Relaxed structures: P42/mnm RuO2(110) on P4/nmm LaSF(001)

4 cells of RuO2(110) on 5 of LaSF(001), with [1-12] along [120]; the film is strained by +2.6% and +1.1% in the plane and −0.9% along its normal. The learned potential PET-MAD placed the film on the substrate, for up to three pairs of terminations. DFT then relaxed up to 6 Å on each side of the interface, with the rest of the substrate held and the rest of the film rigid, and the same atoms of each slab alone.

The interface (30 F, 30 La, 64 O, 32 Ru and 30 S atoms), relaxed in r2SCAN+rVV10:
186
Lattice="4.0386 8.0772 0 -8.0772 4.0386 0 0 0 46.08" pbc="T T F"
S -6.056 4.04 7.092
S -2.017 4.04 7.092
S -6.056 8.078 7.092
S -2.017 8.078 7.092
S 2.022 8.078 7.092
La 0.004 2.014 7.987
La -4.034 6.053 7.987
La 0.004 6.053 7.987
La -4.034 10.092 7.987
La 0.004 10.092 7.987
F -2.017 2.016 9.603
F -4.033 4.034 9.604
F 0.006 4.034 9.604
F -6.055 6.054 9.603
F -2.017 6.054 9.603
F 2.022 6.054 9.603
F -4.033 8.072 9.604
F 0.006 8.072 9.604
F -2.017 10.093 9.603
F -4.033 12.111 9.604
La -6.056 4.037 11.209
La -2.017 4.037 11.209
La -6.056 8.076 11.209
La -2.017 8.076 11.209
La 2.022 8.076 11.209
S -4.039 2.019 12.032
S 0 2.019 12.032
S -4.039 6.058 12.032
S 0 6.058 12.032
S -4.039 10.097 12.032
S -6.058 4.039 14.138
S -2.019 4.039 14.138
S 2.019 4.039 14.138
S -2.019 8.077 14.138
S 2.019 8.077 14.138
La -4.039 2.019 14.96
La 0 2.019 14.96
La -4.039 6.058 14.96
La 0 6.058 14.96
La -4.039 10.097 14.96
F 0 0 16.551
F -2.019 2.019 16.551
F -4.039 4.039 16.551
F 0 4.039 16.551
F -6.058 6.058 16.551
F -2.019 6.058 16.551
F 2.019 6.058 16.551
F -4.039 8.077 16.551
F 0 8.077 16.551
F -2.019 10.096 16.551
La -6.058 4.039 18.142
La -2.019 4.039 18.142
La 2.019 4.039 18.142
La -2.019 8.077 18.142
La 2.019 8.077 18.142
S -4.039 2.019 18.965
S 0 2.019 18.965
S -4.039 6.058 18.965
S 0 6.058 18.965
S -4.039 10.097 18.965
S -6.058 4.039 21.07
S -2.019 4.039 21.07
S 2.019 4.039 21.07
S -2.019 8.077 21.07
S 2.019 8.077 21.07
La -0.035 6.092 21.838
La -4.09 2.065 21.852
La -4.019 6.058 21.942
La -4.048 10.002 21.874
La 0.049 2.016 21.963
F -2.159 2.115 23.313
F -0.057 8.188 23.434
F 0.028 4.199 23.477
F -5.899 6.05 23.502
F 1.893 5.991 23.505
F -2.042 6.087 23.46
F -3.944 11.788 23.456
F -4.027 4.038 23.554
F -4.014 8.102 23.6
F -1.973 10.05 23.77
La 2.036 8.131 24.665
La -1.909 4.126 24.989
S -0.087 1.866 25.238
La 1.856 3.893 25.25
La -6.006 3.966 25.314
La -2.194 8.284 25.436
S -0.044 6.432 25.732
S -3.949 5.999 26.023
S -3.445 2.209 26.123
S -4.528 9.928 26.14
O 0.395 3.862 27.226
O -0.754 6.708 27.218
O -6.685 4.767 27.313
O -1.829 9.856 27.252
O -2.077 4.634 28.328
O -1.062 1.626 28.407
Ru -2.773 2.722 28.421
Ru -3.761 5.829 28.43
O -5.414 6.996 28.409
O -3.088 7.749 28.386
Ru 0.833 2.278 28.465
Ru -6.246 3.29 28.531
O -4.415 3.912 28.462
Ru -0.221 5.237 28.523
O 1.625 5.958 28.548
Ru -1.226 8.36 28.507
Ru -4.743 8.927 28.465
O 0.639 8.88 28.548
Ru 2.329 7.824 28.631
O -4.059 10.816 28.682
O 0.285 3.752 29.676
O -6.745 4.837 29.694
O -0.77 6.793 29.683
O -1.714 9.822 29.698
O -2.711 2.789 30.365
O -3.737 5.807 30.374
O -4.773 8.805 30.393
O 2.292 7.834 30.471
Ru -2.252 1.275 31.605
O -0.38 1.876 31.608
O -5.108 3.664 31.602
Ru 0.282 3.777 31.599
Ru -3.252 4.289 31.573
Ru -6.785 4.789 31.605
O -1.389 4.904 31.598
O 0.945 5.678 31.602
Ru 2.816 6.291 31.611
O -6.121 6.691 31.608
Ru -0.726 6.804 31.599
Ru -4.26 7.306 31.582
O -2.4 7.928 31.609
O -0.066 8.708 31.614
Ru -1.733 9.829 31.614
O -3.404 10.961 31.609
O -2.747 2.77 32.804
O -3.756 5.799 32.804
O 2.301 7.818 32.804
O -4.766 8.828 32.804
O 0.284 3.782 33.524
O -6.783 4.791 33.524
O -0.725 6.811 33.524
O -1.735 9.84 33.524
O -1.077 1.645 34.728
Ru 0.79 2.266 34.722
Ru -2.743 2.771 34.744
Ru -6.278 3.276 34.722
O -4.411 3.898 34.733
O -2.086 4.674 34.728
Ru -0.22 5.295 34.722
Ru -3.753 5.8 34.744
O 1.647 5.917 34.733
O -5.421 6.927 34.733
O -3.096 7.703 34.728
Ru 2.305 7.82 34.744
Ru -1.23 8.324 34.722
Ru -4.763 8.829 34.744
O 0.637 8.946 34.733
O -4.106 10.732 34.728
O 0.284 3.78 35.914
O -6.784 4.79 35.914
O -0.726 6.809 35.914
O -1.735 9.838 35.914
O -2.74 2.771 36.673
O -3.749 5.8 36.673
O 2.308 7.819 36.673
O -4.759 8.829 36.673
Ru 0.291 3.78 37.779
Ru -6.777 4.79 37.779
Ru -0.719 6.809 37.779
Ru -1.729 9.838 37.779
Ru -2.235 1.259 37.948
O -0.346 1.886 37.924
O -5.133 3.656 37.915
Ru -3.245 4.288 37.948
O -1.355 4.915 37.924
O 0.925 5.676 37.915
Ru 2.813 6.307 37.948
O -6.142 6.685 37.915
Ru -4.254 7.317 37.948
O -2.365 7.944 37.924
O -0.084 8.704 37.915
O -3.375 10.972 37.924
O -2.744 2.772 39.004
O -3.754 5.801 39.004
O 2.304 7.82 39.004
O -4.763 8.83 39.004

The strained slab of P42/mnm RuO2(110) alone (64 O and 32 Ru atoms), relaxed in r2SCAN+rVV10:
96
Lattice="4.0386 8.0772 0 -8.0772 4.0386 0 0 0 25.6" pbc="T T F"
O 0.255 3.813 6.974
O -6.812 4.823 6.974
O -0.754 6.842 6.974
O -1.764 9.871 6.974
Ru 0.758 2.298 8.018
Ru -6.309 3.308 8.018
Ru -0.252 5.327 8.018
Ru -1.261 8.356 8.018
O -1.128 1.667 8.071
O -4.421 3.936 8.072
O -2.138 4.696 8.071
O 1.636 5.955 8.072
O -5.431 6.964 8.072
O -3.148 7.725 8.071
O 0.627 8.983 8.072
O -4.157 10.754 8.071
Ru -2.775 2.801 8.208
Ru -3.785 5.83 8.208
Ru 2.273 7.85 8.208
Ru -4.795 8.859 8.208
O 0.254 3.813 9.308
O -6.814 4.822 9.308
O -0.756 6.842 9.308
O -1.766 9.871 9.308
O -2.773 2.803 10.06
O -3.782 5.832 10.06
O 2.276 7.851 10.06
O -4.792 8.861 10.06
Ru -2.268 1.289 11.248
O -0.403 1.911 11.227
O -5.143 3.696 11.226
Ru 0.256 3.814 11.221
Ru -3.278 4.317 11.248
Ru -6.811 4.823 11.221
O -1.413 4.94 11.227
O 0.915 5.716 11.227
Ru 2.78 6.337 11.248
O -6.153 6.726 11.226
Ru -0.754 6.843 11.221
Ru -4.287 7.346 11.248
O -2.422 7.969 11.227
O -0.095 8.745 11.226
Ru -1.763 9.872 11.221
O -3.432 10.998 11.227
O -2.772 2.803 12.44
O -3.781 5.832 12.44
O 2.277 7.852 12.44
O -4.791 8.861 12.44
O 0.259 3.815 13.16
O -6.808 4.824 13.16
O -0.75 6.844 13.16
O -1.76 9.873 13.16
O -1.101 1.678 14.364
Ru 0.765 2.299 14.358
Ru -2.768 2.804 14.38
Ru -6.303 3.309 14.358
O -4.436 3.931 14.369
O -2.111 4.707 14.364
Ru -0.245 5.328 14.358
Ru -3.778 5.833 14.38
O 1.622 5.951 14.369
O -5.446 6.96 14.369
O -3.121 7.736 14.364
Ru 2.28 7.853 14.38
Ru -1.255 8.357 14.358
Ru -4.787 8.862 14.38
O 0.612 8.979 14.369
O -4.13 10.765 14.364
O 0.259 3.814 15.549
O -6.809 4.823 15.549
O -0.751 6.842 15.549
O -1.76 9.871 15.549
O -2.765 2.804 16.309
O -3.774 5.833 16.309
O 2.284 7.852 16.309
O -4.784 8.862 16.309
Ru 0.266 3.813 17.414
Ru -6.802 4.823 17.414
Ru -0.744 6.842 17.414
Ru -1.754 9.871 17.414
Ru -2.26 1.292 17.584
O -0.371 1.919 17.56
O -5.157 3.689 17.551
Ru -3.269 4.321 17.584
O -1.38 4.948 17.56
O 0.9 5.709 17.551
Ru 2.788 6.34 17.584
O -6.167 6.718 17.551
Ru -4.279 7.35 17.584
O -2.39 7.977 17.56
O -0.109 8.738 17.551
O -3.4 11.006 17.56
O -2.769 2.805 18.64
O -3.779 5.834 18.64
O 2.279 7.853 18.64
O -4.788 8.863 18.64
